Relaxed structures from a DFT study of a free-standing 1.3 nm thick (0001) film of TaN (P-6m2); 9 atomic layers, both faces Ta-terminated

They can include metastable forms, forms that only their symmetry keeps from distorting, and reference structures, such as a clean host or a free molecule. Many lattices were held, and may come from another functional.

A film (4 N and 5 Ta atoms), relaxed in PBEsol:
9
Lattice="2.9372 0 0 1.4686 2.5437 0 0 0 26.5" pbc="T T F"
Ta 0 0 7.515
N 2.937 1.696 8.969
Ta 0 0 10.375
N 2.937 1.696 11.814
Ta 0 0 13.25
N 2.937 1.696 14.686
Ta 0 0 16.125
N 2.937 1.696 17.531
Ta 0 0 18.985

A film (4 N and 5 Ta atoms, spin-polarized), relaxed in r2SCAN:
9
Lattice="2.9372 0 0 1.4686 2.5437 0 0 0 26.5" pbc="T T F"
Ta 0 0 7.469
N 2.937 1.696 8.938
Ta 0 0 10.355
N 2.937 1.696 11.805
Ta 0 0 13.25
N 2.937 1.696 14.695
Ta 0 0 16.145
N 2.937 1.696 17.562
Ta 0 0 19.031
